Relaxed structures from a DFT study of PCl3 adsorbed on bare monoclinic ZrO2(-111)

They can include metastable forms and reference structures, such as a clean host or a free molecule. Learned potentials proposed many of the starting structures, and made any amorphous part.

A slab (Cl3O72PZr36), relaxed in r2SCAN+rVV10 with the first 36 atoms held:
112
Lattice="11.9703 0 0 -4.9808 11.1149 0 0 0 30" pbc="T T F"
O 8.003 3.232 5
O 2.352 6.937 5
O -3.298 10.642 5
O 10.682 0.442 5.446
O 5.032 4.147 5.446
O -0.619 7.852 5.446
O 4.436 0.532 5.537
O -1.214 4.237 5.537
O 5.106 7.942 5.537
O 8.232 0.659 5.926
Zr 9.528 2.347 5.899
O 2.582 4.364 5.926
Zr 3.877 6.052 5.899
O -3.069 8.069 5.926
Zr -1.773 9.757 5.899
O 1.8 2.027 6.142
O 8.12 5.732 6.142
O 2.47 9.437 6.142
Zr 3.832 2.599 6.155
Zr -1.819 6.304 6.155
Zr 4.501 10.009 6.155
Zr 6.307 0.128 6.431
Zr 0.589 0.353 6.428
Zr 0.657 3.833 6.431
Zr 6.909 4.058 6.428
Zr 6.976 7.538 6.431
Zr 1.258 7.763 6.428
O 5.876 2.143 6.948
O 0.226 5.848 6.948
O 6.546 9.553 6.948
O -0.562 2.257 7.149
O 5.758 5.962 7.149
O 0.108 9.667 7.149
O 8.593 3.098 7.498
O 2.943 6.803 7.498
O -2.708 10.508 7.498
O 3.771 2.953 8.14
O -1.883 6.636 8.136
O 4.442 10.357 8.14
O 6.693 0.21 8.514
O 1.04 3.91 8.519
O 7.358 7.626 8.507
O 0.246 0.31 8.738
O 6.56 4.004 8.735
O 0.913 7.711 8.735
Zr 5.537 2.07 9.05
Zr -0.098 5.772 9.057
Zr 6.205 9.476 9.05
O 4.259 0.469 9.219
O 4.915 7.885 9.218
Zr -0.288 2.291 9.323
O -1.386 4.171 9.272
Zr 6.048 5.998 9.283
Zr 0.396 9.695 9.292
Zr 8.613 3.598 9.512
Zr 2.958 7.298 9.532
Zr -2.68 11 9.489
O 9.724 1.718 9.573
O 4.097 5.427 9.596
O -1.571 9.139 9.565
Zr -2.853 7.541 9.748
Zr 8.447 0.118 9.761
Zr 2.803 3.855 9.764
O 1.795 1.886 10.077
O 8.105 5.587 10.063
O 2.451 9.288 10.077
O 7.297 1.977 10.303
O 1.65 5.677 10.304
O -4.004 9.396 10.292
O -1.074 6.716 10.635
O 4.563 2.947 10.666
O 5.252 10.381 10.67
O 6.084 6.534 11.286
O 0.395 10.141 11.328
O -0.284 2.63 11.384
O -2.404 11.055 11.634
O 8.926 3.623 11.666
O 3.206 7.322 11.687
O -3.185 7.471 11.839
O 8.098 0.025 11.854
O 2.449 3.73 11.866
Zr 1.515 1.755 12.255
Zr 7.679 2.032 12.383
Zr 7.728 5.555 12.363
Zr 2.101 9.208 12.387
Zr -3.619 9.471 12.383
Zr 2.025 5.723 12.47
Zr 4.524 3.295 12.65
O 6.56 3.852 12.632
O 0.011 5.156 12.631
Zr -1.145 6.992 12.622
Zr 5.187 10.708 12.656
O 0.261 0.178 12.762
O 0.886 7.514 12.76
O 5.766 1.514 12.89
Zr -1.295 3.593 12.909
Zr 5.128 7.252 12.889
O 6.434 8.949 12.851
Zr -0.505 10.927 12.937
O 4.044 5.337 13.127
O 9.562 1.623 13.248
O 3.304 1.722 13.346
O -2.372 5.481 13.314
O -1.748 9.082 13.26
O 3.989 9.153 13.341
O 6.663 6.383 13.787
O 1.021 10.057 13.814
O 0.488 2.741 13.866
Cl 1.866 4.918 15.083
P 0.767 2.982 15.521
Cl -1.322 3.714 15.586
Cl 0.866 3.672 17.723

A slab (Cl3O72PZr36), relaxed in r2SCAN+rVV10 with the first 36 atoms held:
112
Lattice="11.9703 0 0 -4.9808 11.1149 0 0 0 30" pbc="T T F"
O 8.003 3.232 5
O 2.352 6.937 5
O -3.298 10.642 5
O 10.682 0.442 5.446
O 5.032 4.147 5.446
O -0.619 7.852 5.446
O 4.436 0.532 5.537
O -1.214 4.237 5.537
O 5.106 7.942 5.537
O 8.232 0.659 5.926
Zr 9.528 2.347 5.899
O 2.582 4.364 5.926
Zr 3.877 6.052 5.899
O -3.069 8.069 5.926
Zr -1.773 9.757 5.899
O 1.8 2.027 6.142
O 8.12 5.732 6.142
O 2.47 9.437 6.142
Zr 3.832 2.599 6.155
Zr -1.819 6.304 6.155
Zr 4.501 10.009 6.155
Zr 6.307 0.128 6.431
Zr 0.589 0.353 6.428
Zr 0.657 3.833 6.431
Zr 6.909 4.058 6.428
Zr 6.976 7.538 6.431
Zr 1.258 7.763 6.428
O 5.876 2.143 6.948
O 0.226 5.848 6.948
O 6.546 9.553 6.948
O -0.562 2.257 7.149
O 5.758 5.962 7.149
O 0.108 9.667 7.149
O 8.593 3.098 7.498
O 2.943 6.803 7.498
O -2.708 10.508 7.498
O 3.773 2.968 8.137
O -1.886 6.655 8.145
O 4.451 10.366 8.141
O 6.697 0.214 8.508
O 1.038 3.912 8.522
O 7.371 7.628 8.513
O 0.248 0.303 8.74
O 6.559 4.012 8.734
O 0.917 7.718 8.744
Zr 5.534 2.069 9.048
Zr -0.132 5.796 9.094
Zr 6.222 9.466 9.052
O 4.25 0.476 9.184
O -1.398 4.162 9.243
O 4.911 7.893 9.187
Zr -0.287 2.295 9.289
Zr 6.055 6.015 9.281
Zr 0.398 9.703 9.293
Zr 8.601 3.604 9.497
Zr 2.963 7.312 9.525
Zr -2.676 10.992 9.481
O 9.73 1.719 9.578
O 4.102 5.434 9.609
O -1.556 9.144 9.597
Zr 8.453 0.124 9.754
Zr 2.804 3.862 9.75
Zr -2.806 7.512 9.82
O 1.789 1.889 10.066
O 8.093 5.595 10.085
O 2.455 9.307 10.075
O 7.282 1.969 10.296
O 1.658 5.681 10.307
O -3.993 9.38 10.315
O 4.545 2.932 10.671
O -1.102 6.644 10.681
O 5.257 10.369 10.679
O 6.093 6.61 11.274
O 0.426 10.243 11.309
O -0.254 2.69 11.363
O 8.91 3.592 11.602
O -2.412 11.095 11.611
O 3.236 7.351 11.663
O 8.13 0.063 11.864
O 2.433 3.736 11.864
O -3.156 7.479 11.949
Zr 1.548 1.753 12.219
Zr 7.654 2.047 12.379
Zr 7.715 5.582 12.367
Zr 2.002 5.753 12.412
Zr 2.099 9.231 12.358
Zr -3.617 9.499 12.391
Zr 4.513 3.326 12.648
O 6.539 3.885 12.559
O 0.881 7.546 12.59
O 0.253 0.228 12.736
Zr 5.192 10.722 12.657
Zr -1.343 3.592 12.788
O 0.056 5.143 12.765
Zr -1.142 7.007 12.904
Zr 5.115 7.287 12.876
O 6.432 8.991 12.9
Zr -0.503 10.944 12.939
O 5.77 1.57 12.971
O 4.006 5.374 13.123
O 3.293 1.738 13.326
O 9.558 1.716 13.291
O 9.562 5.341 13.294
O -1.758 9.209 13.254
O 3.984 9.177 13.336
O 6.628 6.384 13.786
O 1.029 10.064 13.795
O 0.363 2.687 13.977
Cl 2.184 4.54 15.22
Cl -0.75 7.008 15.301
P 0.551 3.16 15.463
Cl 1.622 1.59 16.287

A slab (Cl3O72PZr36), relaxed in r2SCAN+rVV10 with the first 36 atoms held:
112
Lattice="11.9703 0 0 -4.9808 11.1149 0 0 0 30" pbc="T T F"
O 8.003 3.232 5
O 2.352 6.937 5
O -3.298 10.642 5
O 10.682 0.442 5.446
O 5.032 4.147 5.446
O -0.619 7.852 5.446
O 4.436 0.532 5.537
O -1.214 4.237 5.537
O 5.106 7.942 5.537
O 8.232 0.659 5.926
Zr 9.528 2.347 5.899
O 2.582 4.364 5.926
Zr 3.877 6.052 5.899
O -3.069 8.069 5.926
Zr -1.773 9.757 5.899
O 1.8 2.027 6.142
O 8.12 5.732 6.142
O 2.47 9.437 6.142
Zr 3.832 2.599 6.155
Zr -1.819 6.304 6.155
Zr 4.501 10.009 6.155
Zr 6.307 0.128 6.431
Zr 0.589 0.353 6.428
Zr 0.657 3.833 6.431
Zr 6.909 4.058 6.428
Zr 6.976 7.538 6.431
Zr 1.258 7.763 6.428
O 5.876 2.143 6.948
O 0.226 5.848 6.948
O 6.546 9.553 6.948
O -0.562 2.257 7.149
O 5.758 5.962 7.149
O 0.108 9.667 7.149
O 8.593 3.098 7.498
O 2.943 6.803 7.498
O -2.708 10.508 7.498
O 3.775 2.949 8.138
O -1.878 6.665 8.142
O 4.443 10.367 8.13
O 6.685 0.217 8.509
O 1.047 3.911 8.512
O 7.369 7.624 8.515
O 0.246 0.299 8.741
O 6.565 4.014 8.734
O 0.909 7.714 8.739
Zr 5.54 2.071 9.048
Zr 6.214 9.476 9.049
Zr -0.113 5.773 9.051
O 4.247 0.473 9.225
O -1.396 4.173 9.189
O 4.922 7.882 9.201
Zr -0.275 2.285 9.29
Zr 6.044 5.998 9.289
Zr 0.391 9.702 9.299
Zr 8.622 3.617 9.511
Zr 2.966 7.314 9.51
Zr -2.683 11 9.532
O 9.742 1.726 9.6
O 4.086 5.425 9.591
O -1.561 9.127 9.611
Zr 8.447 0.134 9.74
Zr 2.8 3.832 9.751
Zr -2.845 7.533 9.78
O 1.793 1.872 10.085
O 8.101 5.605 10.086
O 2.449 9.305 10.065
O 7.297 1.986 10.287
O 1.648 5.684 10.29
O -4.009 9.387 10.31
O 5.209 10.359 10.641
O 4.576 2.958 10.669
O -1.091 6.617 10.676
O -0.24 2.808 11.306
O 6.051 6.478 11.31
O 0.411 10.208 11.317
O 8.915 3.632 11.635
O 3.261 7.342 11.644
O -2.385 11.018 11.733
O 8.11 0.065 11.847
O 2.464 3.765 11.846
O -3.159 7.481 11.9
Zr 1.444 1.836 12.374
Zr 7.711 2.087 12.361
Zr 7.749 5.559 12.385
Zr 2.039 5.77 12.366
Zr 2.096 9.242 12.355
Zr -3.676 9.482 12.418
O 0.181 0.176 12.581
Zr 4.513 3.352 12.646
O 0.901 7.563 12.624
Zr 5.146 10.712 12.621
O 6.56 3.891 12.672
Zr -1.111 6.917 12.689
O 6.369 8.946 12.756
O 5.785 1.58 12.885
Zr -1.186 3.514 12.915
O 0.131 5.209 12.901
Zr 5.114 7.261 12.897
Zr -0.449 11.084 12.927
O 9.559 1.669 13.267
O 3.332 1.812 13.346
O 3.907 5.373 13.269
O -1.677 9.001 13.322
O -2.34 5.388 13.351
O 3.964 9.162 13.353
O 0.346 2.632 13.805
O 6.661 6.412 13.799
O 1.05 10.099 13.797
P -1.488 9.58 15.055
Cl -3.633 9.436 15.174
Cl -0.801 7.617 15.467
Cl -1.361 10.061 17.179

A slab (Cl3O72PZr36), relaxed in r2SCAN+rVV10 with the first 36 atoms held:
112
Lattice="11.9703 0 0 -4.9808 11.1149 0 0 0 30" pbc="T T F"
O 8.003 3.232 5
O 2.352 6.937 5
O -3.298 10.642 5
O 10.682 0.442 5.446
O 5.032 4.147 5.446
O -0.619 7.852 5.446
O 4.436 0.532 5.537
O -1.214 4.237 5.537
O 5.106 7.942 5.537
O 8.232 0.659 5.926
Zr 9.528 2.347 5.899
O 2.582 4.364 5.926
Zr 3.877 6.052 5.899
O -3.069 8.069 5.926
Zr -1.773 9.757 5.899
O 1.8 2.027 6.142
O 8.12 5.732 6.142
O 2.47 9.437 6.142
Zr 3.832 2.599 6.155
Zr -1.819 6.304 6.155
Zr 4.501 10.009 6.155
Zr 6.307 0.128 6.431
Zr 0.589 0.353 6.428
Zr 0.657 3.833 6.431
Zr 6.909 4.058 6.428
Zr 6.976 7.538 6.431
Zr 1.258 7.763 6.428
O 5.876 2.143 6.948
O 0.226 5.848 6.948
O 6.546 9.553 6.948
O -0.562 2.257 7.149
O 5.758 5.962 7.149
O 0.108 9.667 7.149
O 8.593 3.098 7.498
O 2.943 6.803 7.498
O -2.708 10.508 7.498
O 3.775 2.954 8.138
O -1.876 6.665 8.138
O 4.445 10.367 8.138
O 6.693 0.215 8.51
O 1.043 3.917 8.509
O 7.363 7.627 8.512
O 0.242 0.302 8.739
O 6.562 4.008 8.738
O 0.91 7.712 8.738
Zr 5.541 2.065 9.049
Zr -0.111 5.773 9.047
Zr 6.21 9.481 9.059
O 4.247 0.473 9.202
O -1.4 4.179 9.198
O 4.921 7.881 9.206
Zr -0.278 2.29 9.29
Zr 6.042 5.996 9.288
Zr 0.393 9.702 9.285
Zr 8.617 3.612 9.514
Zr 2.967 7.31 9.515
Zr -2.687 11.012 9.523
O 9.74 1.727 9.606
O 4.088 5.422 9.598
O -1.559 9.132 9.607
Zr 8.456 0.125 9.761
Zr 2.799 3.828 9.756
Zr -2.855 7.541 9.761
O 1.78 1.887 10.075
O 8.099 5.603 10.071
O 2.452 9.3 10.07
O 7.298 1.981 10.295
O 1.643 5.678 10.295
O -4.004 9.386 10.31
O 4.566 2.94 10.671
O -1.091 6.644 10.667
O 5.229 10.357 10.668
O -0.251 2.811 11.308
O 6.06 6.49 11.312
O 0.432 10.233 11.297
O 3.256 7.33 11.647
O 8.9 3.655 11.653
O -2.399 11.045 11.67
O 8.12 0.06 11.867
O 2.466 3.754 11.86
O -3.191 7.466 11.871
Zr 1.429 1.836 12.376
Zr 7.681 2.078 12.372
Zr 7.761 5.546 12.374
Zr 2.032 5.764 12.373
Zr 2.102 9.25 12.366
Zr -3.605 9.474 12.407
O 0.216 0.159 12.622
Zr -1.13 7.005 12.645
O 0.899 7.574 12.649
Zr 4.509 3.297 12.652
O 6.54 3.878 12.665
Zr 5.164 10.724 12.672
O 5.763 1.545 12.892
Zr -1.189 3.554 12.907
O 0.116 5.239 12.898
Zr 5.11 7.24 12.9
O 6.398 8.941 12.858
Zr -0.505 10.964 12.898
O -1.668 9.061 13.218
O 9.545 1.693 13.27
O 3.9 5.369 13.283
O 3.961 9.142 13.339
O 3.309 1.75 13.359
O -2.338 5.458 13.364
O 0.327 2.65 13.807
O 6.661 6.366 13.809
O 1.018 10.079 13.799
Cl -3.747 8.901 15.319
Cl 5.683 10.771 15.533
P 6.16 8.727 15.568
Cl 6.12 8.396 17.591

A slab (Cl3O72PZr36), relaxed in r2SCAN+rVV10 with the first 36 atoms held:
112
Lattice="11.9703 0 0 -4.9808 11.1149 0 0 0 30" pbc="T T F"
O 8.003 3.232 5
O 2.352 6.937 5
O -3.298 10.642 5
O 10.682 0.442 5.446
O 5.032 4.147 5.446
O -0.619 7.852 5.446
O 4.436 0.532 5.537
O -1.214 4.237 5.537
O 5.106 7.942 5.537
O 8.232 0.659 5.926
Zr 9.528 2.347 5.899
O 2.582 4.364 5.926
Zr 3.877 6.052 5.899
O -3.069 8.069 5.926
Zr -1.773 9.757 5.899
O 1.8 2.027 6.142
O 8.12 5.732 6.142
O 2.47 9.437 6.142
Zr 3.832 2.599 6.155
Zr -1.819 6.304 6.155
Zr 4.501 10.009 6.155
Zr 6.307 0.128 6.431
Zr 0.589 0.353 6.428
Zr 0.657 3.833 6.431
Zr 6.909 4.058 6.428
Zr 6.976 7.538 6.431
Zr 1.258 7.763 6.428
O 5.876 2.143 6.948
O 0.226 5.848 6.948
O 6.546 9.553 6.948
O -0.562 2.257 7.149
O 5.758 5.962 7.149
O 0.108 9.667 7.149
O 8.593 3.098 7.498
O 2.943 6.803 7.498
O -2.708 10.508 7.498
O 3.774 2.954 8.134
O -1.881 6.655 8.139
O 4.449 10.384 8.135
O 6.697 0.218 8.514
O 1.043 3.915 8.515
O 7.367 7.629 8.511
O 0.241 0.313 8.742
O 6.56 4.011 8.729
O 0.912 7.719 8.742
Zr 5.54 2.063 9.044
Zr -0.107 5.783 9.04
Zr 6.217 9.484 9.066
O 4.251 0.469 9.201
O -1.394 4.171 9.214
O 4.917 7.884 9.171
Zr -0.288 2.299 9.32
Zr 6.045 6.007 9.28
Zr 0.396 9.716 9.316
Zr 8.612 3.619 9.499
Zr 2.969 7.327 9.519
Zr -2.685 10.977 9.495
O 9.747 1.731 9.633
O 4.093 5.433 9.602
O -1.554 9.125 9.586
Zr 2.81 3.858 9.736
Zr 8.459 0.115 9.763
Zr -2.864 7.551 9.775
O 1.797 1.875 10.07
O 8.089 5.603 10.061
O 2.448 9.308 10.076
O 7.303 1.991 10.292
O 1.647 5.69 10.291
O -3.989 9.397 10.301
O 4.57 2.953 10.648
O -1.092 6.629 10.658
O 5.193 10.307 10.662
O 6.062 6.556 11.293
O 0.431 10.236 11.339
O -0.206 2.825 11.383
O 8.931 3.681 11.637
O 3.267 7.342 11.647
O -2.346 11.065 11.642
O 2.456 3.744 11.829
O 8.122 0.059 11.877
O -3.222 7.478 11.865
Zr 1.569 1.731 12.207
O 0.19 0.222 12.354
Zr 7.661 2.066 12.354
Zr 7.731 5.598 12.361
Zr 2.043 5.748 12.374
Zr 2.102 9.251 12.383
Zr -3.577 9.5 12.475
Zr 4.534 3.341 12.623
O 6.557 3.892 12.586
Zr -1.1 6.99 12.627
O 0.928 7.529 12.664
Zr 5.195 10.738 12.665
O 5.784 1.551 12.942
Zr -1.328 3.606 12.864
Zr 5.129 7.306 12.895
O 6.455 8.986 12.898
O 0.149 5.132 12.965
O -1.54 8.945 13.025
Zr -0.524 10.942 13.002
O 9.576 1.735 13.175
O 3.341 1.823 13.283
O 3.909 5.362 13.255
O -2.349 5.456 13.315
O 3.988 9.157 13.344
O 6.638 6.384 13.795
O 1.034 10.062 13.834
O 0.364 2.402 13.979
Cl -2.892 10.707 14.731
Cl 10.833 0.207 15.411
P 0.115 1.989 15.454
Cl -1.5 3.437 15.733
